Relaxed structures from a DFT study of N on O's site in amorphous In-Ga-Zn oxide (In:Ga:Zn = 2:1:2)

They can include metastable forms and reference structures, such as a clean host or a free molecule. Learned potentials proposed many of the starting structures, and made any amorphous part.

A periodic cell (Ga14In28NO90Zn28, charge +1), relaxed in r2SCAN:
161
Lattice="12.618 0 0 0 12.618 0 0 0 12.618" pbc="T T T"
O 8.679 6.601 0.031
O 4.194 10.291 0.021
Zn 5.846 4.228 0.176
In 1.648 9.246 0.158
Ga 6.943 7.135 0.357
O 4.34 3.143 0.736
O 11.383 5.895 0.727
In 10.665 7.936 0.698
O 9.49 9.853 0.719
O 7.673 3.62 0.77
In 9.607 4.697 0.827
O 12.129 0.022 0.895
O 3.02 7.832 0.888
O 5.665 5.952 1.109
Zn 5.237 1.544 1.202
O 12.331 9.322 1.16
O 6.566 8.653 1.318
O 1.362 5.159 1.418
O 7.107 11.542 1.401
Ga 8.228 0.452 1.491
O 1.666 2.129 1.642
In 10.897 11.186 1.631
Ga 7.875 9.881 1.666
Zn 2.787 3.723 1.753
In 4.295 9.302 1.852
Zn 12.303 1.667 2.049
O 2.213 10.433 1.976
In 2.154 0.043 2.243
O 11.199 3.241 2.21
O 6.908 1.494 2.251
Zn 12.306 4.907 2.351
Zn 2.437 6.581 2.363
O 9.656 0.043 2.526
O 4.303 0.438 2.501
Ga 7.503 3.269 2.677
O 10.212 7.697 2.71
O 8.856 4.848 2.804
Zn 5.899 11.909 2.964
O 3.437 4.928 3.163
Zn 5.351 5.625 3.16
In 0.728 9.466 3.154
O 4.029 7.7 3.343
O 8.48 9.786 3.398
O 0.438 0.455 3.458
O 5.18 10.17 3.52
Ga 9.674 6.232 3.648
O 1.161 7.464 3.61
O 11.503 10.506 3.579
O 6.175 3.917 3.775
Zn 10.325 3.413 3.941
O 11.318 5.435 4.008
Zn 8.855 0.564 4.224
O 8.549 2.513 4.15
Zn 4.333 1.326 4.26
O 6.344 6.843 4.322
In 10.213 9.004 4.35
Ga 5.426 8.494 4.439
O 7.207 12.07 4.548
O 3.016 12.525 4.729
Ga 2.869 4.354 4.815
O 1.058 4.523 5.046
Zn 2.91 7.487 5.013
O 1.283 10.279 4.999
Ga 7.781 10.376 4.978
In 12.084 12.088 4.979
In 0.067 6.517 5.22
O 9.203 7.096 5.235
O 3.187 2.632 5.339
O 10.169 0.263 5.575
In 7.057 3.199 5.61
O 5.616 1.588 5.709
O 6.761 9.088 5.68
In 3.266 10.715 5.667
Ga 7.453 6.756 5.783
O 4.128 8.794 5.846
Zn 2.061 0.988 5.942
O 10.69 3.353 5.884
O 3.58 5.686 5.896
O 11.565 8.339 5.853
O 9.332 10.041 6.016
Zn 6.231 12.449 6.222
O 8.05 4.979 6.329
O 1.562 7.45 6.434
O 0.222 1.175 6.455
In 0.068 3.445 6.495
Zn 9.897 1.841 6.813
In 0.613 9.348 6.821
O 4.89 11.238 6.919
In 10.007 5.169 6.989
O 11.998 11.172 6.975
Zn 5.099 5.642 7.065
O 12.074 5.576 7.073
Zn 9.532 11.65 7.117
Zn 5.514 9.262 7.208
O 8.047 2.176 7.315
In 4.339 2.47 7.25
O 6.395 7.048 7.263
O 5.871 3.91 7.423
Zn 2.502 6.026 7.534
In 10.245 8.761 7.601
O 2.166 10.503 7.622
O 7.563 11.973 7.562
O 2.865 0.968 7.811
Ga 12.24 0.128 7.935
O 2.908 3.785 8.196
O 10.408 0.437 8.251
O 10.107 6.842 8.382
Zn 4.268 12.288 8.414
O 0.049 3.148 8.491
Ga 7.446 0.971 8.637
O 12.254 8.494 8.635
O 5.523 1.179 8.718
In 7.673 4 8.697
O 9.801 3.954 8.695
Ga 12.188 6.547 8.7
O 4.249 6.223 8.855
O 9.411 10.073 8.92
O 6.061 9.184 9.049
O 1.408 6.28 9.066
Zn 7.548 10.578 9.061
In 1.722 2.185 9.205
In 6.127 7.056 9.394
In 2.445 10.282 9.576
N 0.21 0.599 9.734
O 7.727 5.817 9.752
In 3.652 4.529 10.02
O 8.288 12.549 9.956
O 7.428 2.411 10.053
In 11.4 3.495 10.121
O 4.106 11.39 10.12
Ga 10.112 12.606 10.078
O 11.664 5.679 10.309
O 11.589 1.266 10.42
Ga 2.241 7.185 10.4
O 3.325 8.62 10.384
In 9.603 6.255 10.514
Zn 12.102 8.938 10.551
In 5.339 2.086 10.654
O 3.195 2.418 10.687
O 5.513 4.171 10.855
In 5.32 9.602 11.036
O 0.95 10.286 11.044
Zn 9.352 9.919 11.135
O 10.857 11.271 11.073
O 10.412 8.216 11.203
O 7.349 10.331 11.156
O 0.631 3.465 11.38
O 9.813 3.951 11.508
O 2.828 5.762 11.479
O 5.777 7.5 11.488
O 0.792 7.617 11.547
Zn 8.429 2.58 11.725
In 0.188 12.188 11.65
Zn 7.263 12.193 11.712
O 5.544 0.572 12.05
Zn 3.861 12.118 11.986
In 0.508 5.463 12.082
Zn 1.954 2.204 12.296
O 8.674 0.807 12.4
O 2.139 0.15 12.489
Zn 4.216 6.645 12.526

A periodic cell (Ga14In28NO90Zn28, charge +1), relaxed in HSE06:
161
Lattice="12.618 0 0 0 12.618 0 0 0 12.618" pbc="T T T"
O 4.35 10.317 0.039
Zn 5.834 4.213 0.171
In 1.519 9.151 0.152
Ga 6.941 7.113 0.319
O 11.354 5.873 0.742
In 10.717 7.925 0.663
O 9.511 9.883 0.748
O 12.065 0.02 0.816
O 4.337 3.132 0.76
O 7.661 3.605 0.771
In 9.556 4.727 0.779
O 3 7.846 0.868
O 5.659 5.948 1.077
Zn 5.252 1.54 1.223
O 12.3 9.316 1.203
O 6.614 8.619 1.279
O 7.116 11.53 1.397
Ga 8.241 0.42 1.51
O 1.357 5.148 1.458
O 1.692 2.104 1.652
Ga 7.865 9.866 1.663
In 10.921 11.198 1.676
Zn 2.793 3.72 1.799
In 4.236 9.316 1.834
O 2.194 10.417 1.929
Zn 12.33 1.634 2.031
In 2.19 0.03 2.229
O 6.938 1.485 2.254
O 11.26 3.193 2.298
Zn 12.29 4.871 2.378
Zn 2.43 6.587 2.375
O 9.664 0.028 2.55
O 4.308 0.438 2.529
O 10.18 7.685 2.649
Ga 7.53 3.26 2.684
O 8.884 4.833 2.773
Zn 5.903 11.89 2.952
Zn 5.357 5.591 3.148
O 3.434 4.928 3.208
In 0.758 9.475 3.175
O 3.978 7.737 3.33
O 0.448 0.356 3.397
O 8.491 9.801 3.37
O 5.218 10.137 3.451
Ga 9.678 6.23 3.624
O 1.14 7.47 3.621
O 11.53 10.498 3.588
O 6.205 3.907 3.778
Zn 10.34 3.407 3.978
O 11.311 5.455 4.031
Zn 8.843 0.558 4.237
O 8.559 2.511 4.172
Zn 4.337 1.331 4.295
O 6.296 6.846 4.306
In 10.213 8.995 4.279
Ga 5.401 8.501 4.413
O 7.196 12.059 4.553
O 3.033 12.529 4.781
Ga 2.865 4.385 4.871
Ga 7.783 10.364 4.944
Zn 2.889 7.526 5.009
O 1.321 10.257 5.006
In 12.077 12.109 4.964
O 1.058 4.543 5.113
In 0.055 6.522 5.24
O 9.172 7.159 5.16
O 3.215 2.662 5.371
O 10.179 0.258 5.57
In 7.08 3.207 5.625
O 6.754 9.089 5.646
O 5.638 1.599 5.734
Ga 7.449 6.763 5.73
In 3.247 10.73 5.738
O 11.561 8.351 5.801
O 4.128 8.822 5.833
O 10.697 3.36 5.932
O 3.573 5.727 5.927
O 9.348 10.047 5.936
Zn 2.084 1.032 5.965
O 8.088 5 6.221
Zn 6.239 12.446 6.235
O 0.241 1.235 6.448
O 1.537 7.492 6.433
In 0.056 3.492 6.555
Zn 9.89 1.823 6.804
In 0.584 9.37 6.809
O 4.894 11.239 6.942
O 12.067 11.226 6.933
In 9.976 5.138 7.04
Zn 5.126 5.626 7.046
O 12.027 5.616 7.103
Zn 9.551 11.611 7.127
O 6.424 7.039 7.236
Zn 5.539 9.274 7.186
O 8.056 2.185 7.35
In 4.372 2.463 7.274
O 5.914 3.908 7.44
In 10.189 8.713 7.466
Zn 2.55 6.203 7.571
O 7.57 11.981 7.574
O 2.156 10.455 7.662
O 2.877 0.966 7.831
Ga 12.276 0.17 7.908
O 10.447 0.441 8.222
O 2.953 3.74 8.232
O 10.035 6.869 8.35
Zn 4.264 12.279 8.442
O 0.065 3.164 8.539
O 12.182 8.537 8.602
Ga 7.46 0.956 8.653
O 5.53 1.169 8.738
O 9.771 3.963 8.744
Ga 12.168 6.596 8.73
O 9.483 10.127 8.743
In 7.659 3.962 8.782
O 4.273 6.224 8.822
O 6.085 9.175 9.041
O 1.387 6.343 9.07
Zn 7.618 10.557 9.06
In 1.74 2.181 9.211
In 6.137 7.057 9.354
In 2.437 10.22 9.603
N 0.212 0.598 9.736
O 7.719 5.816 9.747
In 3.674 4.545 10.004
O 8.341 12.539 9.958
Ga 10.157 12.568 10.015
O 7.418 2.365 10.095
O 4.084 11.343 10.123
In 11.396 3.504 10.152
O 11.593 5.698 10.297
Zn 11.767 9.393 10.314
O 11.606 1.227 10.395
O 3.282 8.578 10.445
In 9.58 6.355 10.463
Ga 2.156 7.166 10.487
In 5.317 2.075 10.657
O 3.185 2.416 10.704
O 5.513 4.141 10.839
O 10.908 11.167 10.944
In 5.328 9.577 11.019
O 0.927 10.264 11.048
O 7.35 10.346 11.129
O 10.357 8.284 11.196
Zn 9.262 9.955 11.341
O 0.601 3.473 11.422
O 5.787 7.493 11.447
O 2.853 5.733 11.469
O 9.861 3.821 11.572
O 0.745 7.508 11.65
In 0.26 12.196 11.643
Zn 7.247 12.207 11.713
Zn 8.454 2.509 11.761
Zn 3.879 12.08 11.992
O 5.538 0.583 12.051
In 0.477 5.428 12.142
Zn 1.99 2.22 12.315
O 8.692 0.737 12.421
O 2.163 0.137 12.508
Zn 4.213 6.675 12.501
O 8.668 6.574 12.57

A periodic cell (Ga14In28NO90Zn28, net moment 1 μB), relaxed in r2SCAN:
161
Lattice="12.618 0 0 0 12.618 0 0 0 12.618" pbc="T T T"
O 8.611 6.642 0.004
O 4.282 10.4 0.033
Zn 5.803 4.261 0.134
In 1.513 9.253 0.165
Ga 6.876 7.177 0.32
O 4.314 3.176 0.741
O 11.331 5.893 0.75
In 10.66 7.946 0.672
O 9.462 9.875 0.715
O 7.618 3.64 0.762
In 9.501 4.788 0.809
O 2.976 7.89 0.86
O 12.191 12.587 0.97
O 5.617 5.978 1.081
Zn 5.259 1.595 1.195
O 6.542 8.664 1.323
O 12.267 9.307 1.252
O 1.344 5.188 1.448
O 7.106 11.558 1.392
Ga 8.235 0.454 1.516
O 1.682 2.13 1.686
Ga 7.845 9.888 1.669
In 10.899 11.17 1.658
Zn 2.768 3.74 1.789
In 4.26 9.347 1.815
O 2.184 10.446 1.965
Zn 12.323 1.646 2.096
In 2.156 0.042 2.246
O 6.925 1.517 2.266
O 11.236 3.204 2.304
Zn 12.273 4.883 2.347
Zn 2.429 6.613 2.348
O 4.323 0.452 2.455
O 9.664 0.044 2.55
Ga 7.522 3.291 2.684
O 10.195 7.68 2.689
O 8.816 4.88 2.787
Zn 5.891 11.912 2.949
Zn 5.342 5.616 3.147
O 3.424 4.953 3.184
In 0.733 9.472 3.191
O 4.016 7.723 3.299
O 8.488 9.794 3.377
O 0.483 0.48 3.532
O 5.202 10.167 3.479
O 1.155 7.456 3.633
O 11.505 10.523 3.611
Ga 9.67 6.226 3.656
O 6.188 3.924 3.784
Zn 10.407 3.379 4.033
O 11.298 5.417 4.046
Zn 4.386 1.332 4.22
O 8.592 2.538 4.157
Zn 8.873 0.58 4.262
O 6.318 6.832 4.32
In 10.219 8.995 4.322
Ga 5.423 8.502 4.399
O 7.224 12.069 4.523
O 3.079 12.501 4.661
Ga 2.861 4.377 4.842
Zn 2.895 7.516 4.967
O 1.297 10.282 5.017
Ga 7.798 10.378 4.967
In 12.045 12.111 4.996
O 1.054 4.492 5.126
O 9.187 7.141 5.211
O 3.233 2.639 5.275
In 0.069 6.478 5.256
O 10.152 0.273 5.644
In 7.112 3.208 5.612
O 6.773 9.075 5.646
O 5.677 1.59 5.67
In 3.258 10.732 5.711
Zn 2.059 1.007 5.787
Ga 7.457 6.766 5.765
O 11.569 8.304 5.836
O 4.13 8.797 5.809
O 3.569 5.724 5.904
O 10.763 3.317 5.973
O 9.353 10.055 5.975
Zn 6.278 12.452 6.205
O 8.108 4.991 6.308
O 1.553 7.495 6.413
O 0.27 1.149 6.452
In 0.137 3.436 6.656
In 0.597 9.361 6.838
Zn 9.963 1.817 6.939
O 11.965 11.143 6.943
O 4.952 11.215 6.881
In 10.047 5.108 7.047
Zn 5.114 5.63 7.029
In 4.386 2.461 7.191
O 12.115 5.55 7.156
Zn 5.517 9.236 7.173
Zn 9.599 11.602 7.219
O 8.081 2.181 7.346
O 6.41 7.038 7.254
O 5.906 3.913 7.397
In 10.203 8.701 7.526
O 2.995 0.897 7.627
Zn 2.571 6.285 7.562
O 2.214 10.419 7.639
O 7.59 11.987 7.565
Ga 12.35 0.06 7.938
O 2.904 3.685 8.169
O 10.551 0.434 8.347
O 10.107 6.814 8.383
Zn 4.346 12.247 8.381
O 0.066 2.884 8.618
Ga 7.449 0.97 8.652
O 5.539 1.191 8.716
O 9.833 3.893 8.743
In 7.696 3.989 8.716
O 12.191 8.546 8.656
O 4.239 6.239 8.801
Ga 12.18 6.59 8.767
O 9.387 10.056 8.808
O 6.029 9.175 9.023
In 1.865 1.975 9.119
O 1.414 6.359 9.079
Zn 7.54 10.573 9.055
N 0.901 0.025 9.437
In 6.119 7.048 9.386
In 2.183 10.641 9.649
O 7.724 5.818 9.741
In 3.538 4.569 9.973
O 8.286 12.548 9.963
O 7.415 2.428 10.085
O 4.058 11.462 10.109
Ga 10.096 0.084 10.185
In 11.421 3.384 10.248
O 11.661 5.638 10.318
Ga 2.126 7.333 10.448
O 3.106 8.843 10.387
Zn 11.805 9.357 10.437
In 9.609 6.237 10.515
In 5.317 2.144 10.63
O 3.175 2.45 10.682
O 5.431 4.234 10.813
O 11.315 1.298 10.874
In 5.162 9.64 10.937
O 10.82 11.18 10.978
O 7.267 10.349 11.121
O 10.332 8.245 11.187
Zn 9.212 9.928 11.221
O 0.781 10.382 11.19
O 2.787 5.846 11.431
O 0.6 3.497 11.513
O 9.756 4.021 11.516
O 5.698 7.543 11.453
O 0.689 7.619 11.616
In 0.097 12.409 11.609
Zn 8.447 2.577 11.749
Zn 7.201 12.203 11.722
O 5.529 0.641 12.039
Zn 3.843 12.185 11.995
In 0.48 5.507 12.109
Zn 1.953 2.258 12.32
O 8.636 0.796 12.413
O 2.108 0.224 12.452
Zn 4.159 6.671 12.512

A periodic cell (Ga14In28NO90Zn28, net moment 1 μB), relaxed in HSE06:
161
Lattice="12.618 0 0 0 12.618 0 0 0 12.618" pbc="T T T"
O 4.327 10.377 0.027
Zn 5.807 4.247 0.159
In 1.466 9.219 0.152
Ga 6.881 7.169 0.313
In 10.682 7.944 0.667
O 9.482 9.887 0.741
O 4.322 3.169 0.77
O 7.63 3.636 0.786
In 9.475 4.816 0.801
O 11.318 5.889 0.753
O 2.964 7.896 0.853
O 12.171 12.579 0.916
O 5.619 5.98 1.072
Zn 5.239 1.569 1.212
O 6.568 8.656 1.302
O 12.267 9.302 1.252
O 7.106 11.551 1.395
Ga 8.224 0.443 1.516
O 1.337 5.187 1.456
O 1.682 2.131 1.661
Ga 7.845 9.886 1.671
In 10.911 11.182 1.671
Zn 2.767 3.745 1.801
In 4.224 9.35 1.81
O 2.169 10.437 1.929
Zn 12.333 1.634 2.076
In 2.143 0.04 2.153
O 6.921 1.507 2.268
O 11.268 3.185 2.345
Zn 12.263 4.873 2.358
Zn 2.413 6.62 2.36
O 9.658 0.036 2.541
O 4.289 0.44 2.482
Ga 7.525 3.276 2.693
O 10.188 7.685 2.669
O 8.856 4.867 2.794
Zn 5.882 11.902 2.945
Zn 5.34 5.603 3.149
O 3.413 4.956 3.207
In 0.752 9.481 3.192
O 3.975 7.752 3.305
O 8.498 9.809 3.368
O 5.213 10.146 3.436
O 0.5 0.413 3.474
O 1.137 7.47 3.64
O 11.527 10.521 3.603
Ga 9.682 6.238 3.654
O 6.21 3.93 3.792
Zn 10.38 3.396 4.034
O 11.304 5.44 4.055
O 8.581 2.525 4.164
Zn 8.859 0.564 4.252
Zn 4.363 1.325 4.254
O 6.286 6.847 4.312
In 10.223 9.005 4.291
Ga 5.399 8.513 4.394
O 7.208 12.059 4.531
O 3.102 12.502 4.762
Ga 2.861 4.394 4.87
Zn 2.881 7.539 4.987
O 1.329 10.246 5.019
Ga 7.799 10.371 4.953
In 12.058 12.13 4.973
O 1.059 4.512 5.166
O 9.165 7.186 5.171
O 3.245 2.665 5.307
In 0.063 6.49 5.265
O 10.167 0.267 5.612
In 7.12 3.215 5.622
O 6.758 9.089 5.627
O 5.684 1.603 5.691
Ga 7.451 6.769 5.73
Zn 2.085 1.034 5.849
O 11.56 8.315 5.811
O 4.128 8.817 5.82
In 3.247 10.734 5.766
O 3.574 5.738 5.924
O 9.357 10.049 5.943
O 10.74 3.328 5.983
O 8.13 5.006 6.222
Zn 6.262 12.446 6.215
O 0.27 1.186 6.44
O 1.536 7.499 6.426
In 0.098 3.459 6.651
In 0.575 9.364 6.821
Zn 9.943 1.799 6.902
O 4.939 11.218 6.926
O 12.004 11.18 6.907
Zn 5.128 5.633 7.04
In 10.013 5.097 7.075
O 12.071 5.57 7.149
In 4.412 2.473 7.208
O 6.435 7.038 7.24
Zn 5.543 9.254 7.172
Zn 9.611 11.586 7.199
O 8.082 2.192 7.362
O 5.939 3.92 7.414
In 10.179 8.668 7.469
Zn 2.574 6.282 7.574
O 7.599 11.991 7.555
O 3.002 0.948 7.675
O 2.152 10.446 7.67
Ga 12.345 0.089 7.913
O 2.962 3.708 8.198
O 10.545 0.439 8.318
O 10.075 6.821 8.373
Zn 4.317 12.269 8.409
Ga 7.454 0.96 8.646
O 0.081 2.957 8.616
O 12.168 8.543 8.623
O 5.547 1.187 8.731
O 9.439 10.061 8.74
O 9.804 3.919 8.773
In 7.68 3.966 8.776
O 4.273 6.238 8.811
Ga 12.171 6.593 8.763
O 6.063 9.176 9.03
In 1.865 2.039 9.121
O 1.402 6.372 9.074
Zn 7.601 10.574 9.063
In 6.142 7.063 9.365
N 0.786 0.17 9.49
O 7.723 5.821 9.735
In 2.252 10.465 9.662
In 3.612 4.565 9.984
O 8.29 12.532 9.951
O 7.422 2.394 10.105
O 4.041 11.41 10.109
Ga 10.096 0.099 10.152
In 11.408 3.387 10.25
O 11.64 5.649 10.31
Zn 11.708 9.435 10.328
O 3.163 8.74 10.403
In 9.604 6.246 10.505
Ga 2.13 7.264 10.477
In 5.321 2.116 10.641
O 3.184 2.451 10.686
O 5.471 4.185 10.828
O 11.264 1.325 10.859
O 10.813 11.188 10.948
In 5.218 9.618 10.956
O 0.797 10.35 11.133
O 7.29 10.352 11.127
O 10.327 8.258 11.197
Zn 9.213 9.944 11.311
O 2.825 5.8 11.435
O 5.726 7.534 11.44
O 0.579 3.496 11.512
O 9.756 4.031 11.532
In 0.087 12.4 11.567
O 0.715 7.554 11.651
Zn 7.2 12.212 11.719
Zn 8.475 2.569 11.762
O 5.511 0.625 12.042
Zn 3.837 12.144 11.982
In 0.456 5.476 12.131
Zn 1.958 2.253 12.304
O 8.62 0.787 12.421
O 2.111 0.199 12.463
Zn 4.168 6.697 12.504
O 8.609 6.636 12.601

A periodic cell (Ga14In28NO90Zn28, charge -1), relaxed in r2SCAN:
161
Lattice="12.618 0 0 0 12.618 0 0 0 12.618" pbc="T T T"
O 8.595 6.697 0.021
O 4.219 10.379 0.026
Zn 5.817 4.268 0.13
In 1.595 9.329 0.145
Ga 6.857 7.212 0.316
O 11.329 5.909 0.746
In 10.65 7.968 0.697
O 9.476 9.86 0.727
O 4.333 3.194 0.758
O 7.626 3.649 0.769
In 9.462 4.85 0.803
O 2.975 7.891 0.861
O 12.219 12.611 0.921
O 5.619 5.989 1.077
Zn 5.25 1.597 1.204
O 12.303 9.306 1.232
O 6.532 8.686 1.337
O 1.339 5.207 1.438
O 7.106 11.554 1.399
Ga 8.223 0.461 1.5
In 10.927 11.186 1.603
O 1.671 2.157 1.686
Ga 7.864 9.892 1.676
Zn 2.765 3.751 1.768
In 4.28 9.342 1.819
O 2.203 10.44 1.989
Zn 12.323 1.635 2.092
In 2.14 0.046 2.176
O 6.921 1.519 2.274
O 11.249 3.195 2.32
Zn 12.263 4.874 2.325
Zn 2.423 6.625 2.343
O 9.668 0.047 2.51
O 4.318 0.445 2.459
Ga 7.53 3.292 2.681
O 10.238 7.681 2.721
O 8.815 4.9 2.791
Zn 5.896 11.917 2.956
Zn 5.342 5.624 3.144
O 3.419 4.958 3.175
In 0.725 9.478 3.183
O 4.035 7.711 3.293
O 8.484 9.771 3.398
O 0.488 0.45 3.517
O 5.217 10.167 3.481
O 1.165 7.465 3.64
O 11.496 10.534 3.591
Ga 9.682 6.229 3.67
O 6.202 3.937 3.783
Zn 10.429 3.363 4.045
O 8.608 2.534 4.147
O 11.303 5.403 4.053
Zn 8.917 0.568 4.243
Zn 4.37 1.31 4.224
O 6.333 6.837 4.315
In 10.234 9.008 4.344
Ga 5.439 8.506 4.395
O 7.251 12.068 4.515
O 3.087 12.482 4.689
Ga 2.861 4.362 4.826
Zn 2.911 7.5 4.964
O 1.255 10.3 5.028
Ga 7.812 10.378 4.988
In 12.101 12.076 5.033
O 1.059 4.475 5.135
In 0.077 6.468 5.249
O 9.197 7.14 5.221
O 3.229 2.628 5.266
O 10.184 0.254 5.634
In 7.122 3.201 5.604
O 5.683 1.593 5.658
O 6.782 9.072 5.656
In 3.244 10.721 5.738
Zn 2.061 0.983 5.811
Ga 7.463 6.773 5.768
O 4.137 8.791 5.792
O 3.585 5.702 5.891
O 11.579 8.297 5.854
O 10.78 3.297 5.983
O 9.362 10.051 6.009
Zn 6.279 12.452 6.183
O 8.111 4.99 6.297
O 1.566 7.462 6.405
O 0.276 1.098 6.504
In 0.159 3.402 6.672
Zn 9.989 1.786 6.943
In 0.62 9.335 6.861
O 4.969 11.211 6.874
In 10.053 5.106 7.024
Zn 5.118 5.624 7.034
O 11.958 11.112 7.01
O 12.126 5.523 7.143
In 4.386 2.466 7.183
Zn 5.507 9.237 7.168
Zn 9.618 11.612 7.235
O 8.102 2.188 7.332
O 6.409 7.03 7.254
O 5.915 3.91 7.389
Zn 2.57 6.226 7.544
O 7.605 11.988 7.532
O 3.037 0.89 7.607
In 10.238 8.719 7.576
O 2.271 10.32 7.641
Ga 12.348 0.017 8.049
O 2.893 3.667 8.165
O 10.524 0.434 8.386
O 10.114 6.804 8.371
Zn 4.37 12.242 8.378
Ga 7.438 0.981 8.62
O 0.091 2.881 8.637
O 5.545 1.206 8.707
O 9.828 3.942 8.746
In 7.698 4.006 8.707
Ga 12.204 6.544 8.74
O 12.219 8.483 8.658
O 4.233 6.228 8.81
O 9.353 10.016 8.874
O 6.015 9.174 9.012
In 1.869 1.881 9.126
O 1.439 6.331 9.076
Zn 7.513 10.596 9.059
In 6.106 7.058 9.389
N 0.892 12.616 9.531
In 2.129 10.783 9.632
O 7.711 5.835 9.739
O 8.19 12.538 9.945
In 3.509 4.541 9.977
O 7.431 2.449 10.074
O 4.083 11.476 10.111
In 11.415 3.402 10.243
Ga 9.981 0.189 10.255
O 11.687 5.64 10.311
Ga 2.174 7.35 10.406
O 3.072 8.904 10.386
In 9.613 6.223 10.495
In 5.337 2.143 10.633
Zn 12.038 9.016 10.572
O 3.183 2.434 10.68
O 5.417 4.236 10.815
In 5.132 9.657 10.916
O 11.068 1.469 10.971
Zn 9.293 9.943 11.1
O 7.26 10.32 11.128
O 10.71 11.331 11.084
O 10.364 8.215 11.194
O 0.728 10.365 11.199
O 2.783 5.86 11.422
O 0.605 3.506 11.523
O 9.719 4.131 11.498
O 5.674 7.556 11.454
In 12.604 12.457 11.506
O 0.713 7.644 11.573
Zn 8.511 2.599 11.721
Zn 7.169 12.166 11.726
Zn 3.846 12.196 11.99
O 5.524 0.645 12.051
In 0.488 5.52 12.095
Zn 1.925 2.226 12.309
O 8.562 0.816 12.392
O 2.132 0.211 12.503
Zn 4.153 6.666 12.515

A periodic cell (Ga14In28NO90Zn28, charge -1), relaxed in HSE06:
161
Lattice="12.618 0 0 0 12.618 0 0 0 12.618" pbc="T T T"
O 4.283 10.379 0.027
Zn 5.806 4.265 0.152
In 1.548 9.304 0.153
Ga 6.846 7.215 0.299
O 11.312 5.908 0.742
In 10.657 7.97 0.694
O 9.493 9.871 0.728
O 4.337 3.191 0.797
O 7.625 3.657 0.781
In 9.427 4.884 0.784
O 2.959 7.901 0.847
O 12.187 12.595 0.888
O 5.605 6.002 1.062
Zn 5.248 1.586 1.222
O 12.299 9.292 1.248
O 6.555 8.682 1.321
O 1.334 5.214 1.434
O 7.118 11.552 1.397
Ga 8.226 0.455 1.5
In 10.931 11.182 1.631
O 1.679 2.143 1.681
Ga 7.872 9.89 1.667
Zn 2.758 3.751 1.79
In 4.265 9.338 1.803
O 2.193 10.432 1.967
In 2.149 0.038 2.14
Zn 12.338 1.607 2.088
O 6.936 1.519 2.274
Zn 12.251 4.86 2.317
Zn 2.409 6.63 2.347
O 11.295 3.166 2.37
O 9.666 0.037 2.508
O 4.308 0.439 2.486
Ga 7.544 3.287 2.688
O 10.223 7.683 2.704
O 8.858 4.88 2.785
Zn 5.897 11.899 2.946
Zn 5.332 5.612 3.145
O 3.402 4.955 3.205
In 0.74 9.485 3.19
O 4.011 7.725 3.282
O 8.502 9.785 3.382
O 5.228 10.145 3.439
O 0.506 0.384 3.484
O 1.156 7.475 3.649
O 11.509 10.519 3.596
Ga 9.693 6.23 3.662
O 6.228 3.943 3.789
Zn 10.424 3.371 4.056
O 11.313 5.421 4.057
Zn 8.908 0.556 4.236
O 8.608 2.527 4.161
Zn 4.361 1.307 4.256
O 6.305 6.84 4.313
In 10.234 9.002 4.33
Ga 5.421 8.509 4.381
O 7.242 12.054 4.52
O 3.108 12.478 4.758
Ga 2.859 4.374 4.863
Zn 2.899 7.515 4.963
O 1.27 10.283 5.031
Ga 7.816 10.365 4.968
In 12.112 12.075 5.023
O 1.063 4.482 5.185
O 9.175 7.161 5.183
O 3.243 2.646 5.297
In 0.072 6.47 5.259
O 10.196 0.239 5.611
In 7.132 3.206 5.61
O 6.771 9.076 5.63
O 5.694 1.602 5.68
Ga 7.457 6.77 5.742
O 11.566 8.296 5.849
O 4.13 8.807 5.782
In 3.229 10.721 5.785
Zn 2.085 1.002 5.854
O 3.587 5.718 5.911
O 10.776 3.303 6.004
O 9.36 10.037 5.989
Zn 6.276 12.445 6.187
O 8.129 4.997 6.253
O 1.549 7.474 6.402
O 0.284 1.116 6.501
In 0.138 3.414 6.692
Zn 9.983 1.761 6.91
In 0.601 9.336 6.852
O 4.966 11.208 6.896
In 10.034 5.095 7.05
Zn 5.128 5.62 7.044
O 11.984 11.127 6.981
O 12.096 5.533 7.145
In 4.406 2.469 7.202
O 6.424 7.028 7.242
Zn 5.522 9.239 7.154
Zn 9.62 11.589 7.23
O 8.113 2.2 7.347
O 5.939 3.91 7.396
O 7.606 12.003 7.538
O 3.049 0.907 7.639
Zn 2.59 6.285 7.555
In 10.221 8.699 7.553
O 2.24 10.31 7.658
Ga 12.364 0.02 8.033
O 2.935 3.652 8.198
O 10.542 0.429 8.358
O 10.088 6.808 8.363
Zn 4.378 12.25 8.394
Ga 7.442 0.989 8.623
O 12.195 8.481 8.644
O 5.551 1.212 8.724
O 0.115 2.905 8.652
In 7.692 3.996 8.735
Ga 12.201 6.548 8.736
O 9.812 3.97 8.779
O 4.253 6.228 8.813
O 9.36 10.021 8.822
O 6.016 9.169 9.008
In 1.873 1.883 9.139
O 1.434 6.36 9.067
Zn 7.528 10.598 9.056
In 6.118 7.068 9.372
N 0.894 -0.001 9.531
In 2.124 10.781 9.64
O 7.705 5.836 9.731
O 8.21 12.559 9.94
In 3.524 4.549 9.982
O 7.416 2.452 10.088
O 4.071 11.462 10.112
Ga 10.004 0.182 10.21
In 11.419 3.403 10.255
O 11.678 5.645 10.301
Ga 2.157 7.354 10.414
O 3.065 8.901 10.388
In 9.611 6.213 10.476
Zn 12.012 9.03 10.55
In 5.324 2.14 10.641
O 3.172 2.435 10.692
O 5.402 4.214 10.834
O 11.073 1.461 10.941
In 5.132 9.652 10.903
O 10.727 11.315 11.021
Zn 9.292 9.951 11.117
O 7.266 10.336 11.106
O 10.352 8.211 11.201
O 0.731 10.352 11.198
O 2.78 5.862 11.405
O 5.676 7.563 11.433
O 0.58 3.517 11.541
O 9.724 4.132 11.509
In 12.592 12.438 11.489
O 0.696 7.632 11.576
Zn 8.511 2.598 11.729
Zn 7.176 12.183 11.718
Zn 3.851 12.177 11.993
O 5.517 0.654 12.051
In 0.47 5.52 12.103
Zn 1.92 2.223 12.311
O 8.562 0.819 12.401
O 2.134 0.197 12.508
Zn 4.147 6.689 12.493
O 8.575 6.692 12.611
